Relaxed structures: P63/m Nb3Se4(10-10) on P42/mnm MgSb2O6(001)

3 cells of Nb3Se4(10-10) on 5 of MgSb2O6(001), with [0001] along [120]; the film is strained by +3.3% and −0.1% in the plane and −0.8% along its normal. The learned potential PET-MAD placed the film on the substrate, for up to three pairs of terminations. DFT then relaxed up to 6 Å on each side of the interface, with the rest of the substrate held and the rest of the film rigid, and the same atoms of each slab alone.

The interface (20 Mg, 36 Nb, 120 O, 40 Sb and 48 Se atoms), relaxed in r2SCAN+rVV10:
264
Lattice="4.6503 9.3006 0 -9.3006 4.6503 0 0 0 50.4" pbc="T T F"
O -5.927 3.37 7.553
O -1.277 3.37 7.553
O -8.02 5.928 7.556
O -3.37 5.928 7.556
O 1.28 5.928 7.556
O -5.927 8.02 7.553
O -1.277 8.02 7.553
O 3.373 8.02 7.553
O -3.37 10.578 7.556
O 1.28 10.578 7.556
Sb 0 0 7.992
Sb -4.65 4.65 7.992
Sb 0 4.65 7.992
Sb -4.65 9.3 7.992
Sb 0 9.3 7.992
Mg -2.326 2.324 9.167
Mg -6.976 6.974 9.167
Mg -2.326 6.974 9.167
Mg 2.325 6.974 9.167
Mg -2.326 11.624 9.167
O -0.915 0.913 9.468
O -3.736 3.735 9.468
O 0.914 3.735 9.468
O -5.565 5.564 9.468
O -0.915 5.564 9.468
O -3.736 8.385 9.468
O 0.914 8.385 9.468
O -5.565 10.214 9.468
O -0.915 10.214 9.468
O -3.736 13.035 9.468
O -6.056 3.246 10.964
O -1.405 3.246 10.964
Sb -9.299 4.649 11.004
Sb -4.649 4.649 11.004
Sb 0.001 4.649 11.004
O -7.896 6.054 10.965
O -3.246 6.054 10.965
O 1.405 6.054 10.965
O -6.056 7.896 10.964
O -1.405 7.896 10.964
O 3.245 7.897 10.964
Sb -4.649 9.299 11.004
Sb 0.001 9.299 11.004
O -3.246 10.704 10.965
O 1.405 10.704 10.965
O -0.921 0.924 12.469
Sb -2.325 2.325 12.463
O -3.727 3.727 12.47
O 0.923 3.727 12.47
O -5.572 5.574 12.469
O -0.921 5.574 12.469
Sb -6.975 6.975 12.463
Sb -2.325 6.975 12.463
Sb 2.326 6.975 12.463
O -3.727 8.378 12.47
O 0.923 8.378 12.47
O -5.572 10.225 12.469
O -0.921 10.225 12.469
Sb -2.325 11.625 12.463
O -3.727 13.028 12.47
Mg 0 0 14.032
O -6.087 3.213 14.032
O -1.437 3.213 14.032
Mg -4.65 4.65 14.032
Mg 0 4.65 14.032
O -7.864 6.087 14.032
O -3.213 6.087 14.032
O 1.437 6.087 14.032
O -6.087 7.864 14.032
O -1.437 7.864 14.032
O 3.213 7.864 14.032
Mg -4.65 9.301 14.032
Mg 0 9.301 14.032
O -3.213 10.737 14.032
O 1.437 10.737 14.032
O -0.921 0.921 15.618
Sb -2.325 2.325 15.583
O -3.729 3.729 15.618
O 0.921 3.729 15.618
O -5.571 5.571 15.618
O -0.921 5.571 15.618
Sb -6.975 6.975 15.583
Sb -2.325 6.975 15.583
Sb 2.325 6.975 15.583
O -3.729 8.38 15.618
O 0.921 8.38 15.618
O -5.571 10.221 15.618
O -0.921 10.221 15.618
Sb -2.325 11.626 15.583
O -3.729 13.03 15.618
Sb 0 0 17.109
O -6.055 3.246 17.074
O -1.404 3.246 17.074
Sb -4.65 4.65 17.109
Sb 0 4.65 17.109
O -7.896 6.055 17.074
O -3.246 6.055 17.074
O 1.404 6.055 17.074
O -6.055 7.896 17.074
O -1.404 7.896 17.074
O 3.246 7.896 17.074
Sb -4.65 9.301 17.109
Sb 0 9.301 17.109
O -3.246 10.705 17.074
O 1.404 10.705 17.074
O -0.888 0.888 18.659
Mg -2.325 2.325 18.659
O -3.762 3.762 18.659
O 0.888 3.762 18.659
O -5.539 5.539 18.659
O -0.888 5.539 18.659
Mg -6.975 6.975 18.659
Mg -2.325 6.975 18.659
Mg 2.325 6.975 18.659
O -3.762 8.412 18.659
O 0.888 8.412 18.659
O -5.539 10.189 18.659
O -0.888 10.189 18.659
Mg -2.325 11.626 18.659
O -3.762 13.063 18.659
O -1.379 3.241 20.217
Sb -4.692 4.638 20.21
Sb 0.022 4.645 20.231
Sb -9.275 4.657 20.229
O -3.312 6.056 20.167
O -6.056 7.921 20.245
O -1.387 7.855 20.2
Sb -4.642 9.316 20.213
Sb 0.001 9.305 20.192
O 1.381 10.749 20.213
O -6.06 3.231 20.286
O 1.438 6.027 20.263
O -7.877 6.058 20.259
O 3.317 7.865 20.258
O -3.268 10.734 20.279
Sb -2.376 6.907 21.628
O 0.99 8.358 21.6
O -0.922 0.945 21.71
Sb -2.331 2.386 21.693
O 0.892 3.733 21.749
O -3.691 3.833 21.698
O -1.008 5.474 21.71
O -5.574 5.598 21.74
Sb -6.971 7.025 21.742
Sb 2.37 6.963 21.736
O -3.729 8.367 21.69
O -0.963 10.155 21.67
O -5.547 10.2 21.759
Sb -2.31 11.601 21.803
O -3.668 13.065 21.771
O 1.266 10.625 22.942
O -1.349 7.819 22.971
Mg 0.06 9.093 23.203
Mg 0.011 0.086 23.336
O -5.852 3.075 23.321
O -7.846 6.126 23.291
O -3.208 6.22 23.323
O 1.309 6.305 23.295
O 3.383 7.782 23.29
O -6.093 7.964 23.314
Mg -4.527 9.29 23.341
Mg -4.599 4.729 23.361
O -3.06 10.695 23.392
O -1.731 3.125 23.467
Mg -0.319 4.831 23.596
Sb -2.552 1.551 24.659
Sb -2.195 7.435 24.67
Sb 2.242 7.197 24.845
Sb -7.271 7.302 24.811
O 1.338 8.926 24.796
O 0.805 4.019 24.934
Sb -1.575 11.179 24.92
O -0.84 0.892 24.992
O -1.232 9.231 24.954
O -3.884 8.205 25.195
O -5.133 5.173 25.292
O -1.052 6.111 25.265
O -4.13 2.275 25.454
O -4.518 10.619 25.841
O -7.705 4.195 25.91
Nb -6.235 5.524 26.643
Nb -4.902 8.894 26.929
Nb -3.616 11.985 26.863
Se 2.138 5.248 27.547
Se 0.731 1.984 27.665
Se 3.507 8.361 27.669
Se -4.58 6.661 28.362
Se -6.258 3.561 28.46
Se -3.088 9.789 28.478
Nb -6.797 7.875 28.992
Nb -8.576 4.568 29.225
Nb -5.369 10.872 29.188
Se -1.39 1.129 30.432
Se 0.214 4.23 30.396
Se 1.72 7.318 30.426
Se -3.482 4.118 30.919
Se -7.068 5.931 30.924
Se -1.936 7.214 30.92
Se -0.391 10.323 30.916
Se -5.526 8.986 30.974
Se -3.966 12.087 31.032
Nb -5.948 3.426 31.268
Nb -4.399 6.502 31.263
Nb -2.855 9.61 31.266
Nb -1.149 2.972 32.205
Nb 0.384 6.043 32.215
Nb 1.927 9.154 32.225
Nb 0.107 0.368 32.434
Nb 1.657 3.468 32.434
Nb 3.207 6.569 32.434
Nb -4.364 4.558 33.352
Nb -2.814 7.659 33.352
Nb -1.264 10.759 33.352
Se -3.237 2.062 33.715
Se -6.84 3.861 33.698
Se -1.687 5.162 33.715
Se -5.29 6.961 33.698
Se -0.137 8.262 33.715
Se -3.74 10.061 33.698
Se 0.292 2.21 34.234
Se 1.842 5.31 34.234
Se 3.392 8.411 34.234
Nb -1.863 3.301 35.697
Nb -0.312 6.401 35.697
Nb 1.238 9.501 35.697
Se -4.148 4.474 36.119
Se -2.598 7.575 36.119
Se -1.048 10.675 36.119
Se -1.519 1.186 37.149
Se 0.031 4.286 37.149
Se 1.581 7.387 37.149
Nb -3.804 2.363 37.572
Nb -2.254 5.463 37.572
Nb -0.703 8.563 37.572
Se -5.909 3.41 39.133
Se -4.359 6.51 39.133
Se -2.808 9.61 39.133
Se -8.021 6.399 39.398
Se -6.471 9.499 39.398
Se -4.921 12.599 39.398
Se -2.336 3.56 39.547
Se -0.786 6.66 39.547
Se 0.764 9.76 39.547
Nb -1.212 1.057 39.834
Nb 0.338 4.157 39.834
Nb 1.888 7.257 39.834
Nb -5.72 5.251 40.942
Nb -4.17 8.351 40.942
Nb -2.62 11.451 40.942
Nb -4.375 2.644 41.069
Nb -2.825 5.744 41.069
Nb -1.275 8.844 41.069
Nb 0.545 2.124 41.787
Nb 2.096 5.224 41.787
Nb 3.646 8.325 41.787
Se -1.887 1.4 42.349
Se -0.336 4.5 42.349
Se 1.214 7.601 42.349
Se -7.798 4.354 42.491
Se -6.248 7.454 42.491
Se -4.698 10.554 42.491
Se -4.16 4.473 42.85
Se -2.61 7.573 42.85
Se -1.06 10.673 42.85

The strained slab of P63/m Nb3Se4(10-10) alone (36 Nb and 48 Se atoms), relaxed in r2SCAN+rVV10:
84
Lattice="4.6503 9.3006 0 -9.3006 4.6503 0 0 0 28.8" pbc="T T F"
Nb -6.574 5.708 6.548
Nb -5.024 8.808 6.549
Nb -3.474 11.909 6.548
Se 0.51 2.168 6.697
Se 2.061 5.268 6.698
Se 3.611 8.369 6.697
Se -6.102 3.534 7.83
Se -4.552 6.634 7.83
Se -3.002 9.735 7.83
Nb -8.463 4.716 8.225
Nb -6.913 7.816 8.225
Nb -5.363 10.917 8.225
Se -1.299 1.136 9.744
Se 0.251 4.237 9.744
Se 1.801 7.337 9.744
Se -3.458 4.154 10.272
Se -7.054 5.949 10.264
Se -1.908 7.254 10.272
Se -5.505 9.049 10.264
Se -0.358 10.355 10.272
Se -3.954 12.149 10.264
Nb -5.928 3.452 10.645
Nb -4.378 6.552 10.645
Nb -2.828 9.652 10.645
Nb -1.106 2.978 11.543
Nb 0.444 6.078 11.543
Nb 1.994 9.178 11.543
Nb 0.16 0.395 11.792
Nb 1.71 3.495 11.792
Nb 3.26 6.596 11.792
Nb -4.311 4.586 12.709
Nb -2.761 7.686 12.709
Nb -1.21 10.786 12.709
Se -3.184 2.089 13.072
Se -6.787 3.888 13.055
Se -1.634 5.189 13.072
Se -5.237 6.988 13.055
Se -0.084 8.289 13.072
Se -3.687 10.088 13.055
Se 0.345 2.237 13.592
Se 1.895 5.338 13.592
Se 3.445 8.438 13.592
Nb -1.809 3.328 15.055
Nb -0.259 6.428 15.055
Nb 1.291 9.528 15.055
Se -4.095 4.502 15.477
Se -2.545 7.602 15.477
Se -0.995 10.702 15.477
Se -1.466 1.213 16.506
Se 0.084 4.314 16.506
Se 1.635 7.414 16.506
Nb -3.751 2.39 16.929
Nb -2.2 5.49 16.929
Nb -0.65 8.59 16.929
Se -5.856 3.437 18.49
Se -4.305 6.537 18.49
Se -2.755 9.638 18.49
Se -7.968 6.426 18.755
Se -6.418 9.526 18.755
Se -4.867 12.626 18.755
Se -2.283 3.587 18.904
Se -0.733 6.687 18.904
Se 0.817 9.787 18.904
Nb -1.159 1.084 19.191
Nb 0.391 4.184 19.191
Nb 1.941 7.284 19.191
Nb -5.667 5.278 20.3
Nb -4.117 8.378 20.3
Nb -2.567 11.478 20.3
Nb -4.322 2.671 20.426
Nb -2.772 5.771 20.426
Nb -1.222 8.872 20.426
Nb 0.599 2.151 21.144
Nb 2.149 5.252 21.144
Nb 3.699 8.352 21.144
Se -1.833 1.427 21.707
Se -0.283 4.527 21.707
Se 1.267 7.628 21.707
Se -7.745 4.381 21.849
Se -6.195 7.481 21.849
Se -4.645 10.581 21.849
Se -4.107 4.5 22.207
Se -2.557 7.6 22.207
Se -1.007 10.7 22.207
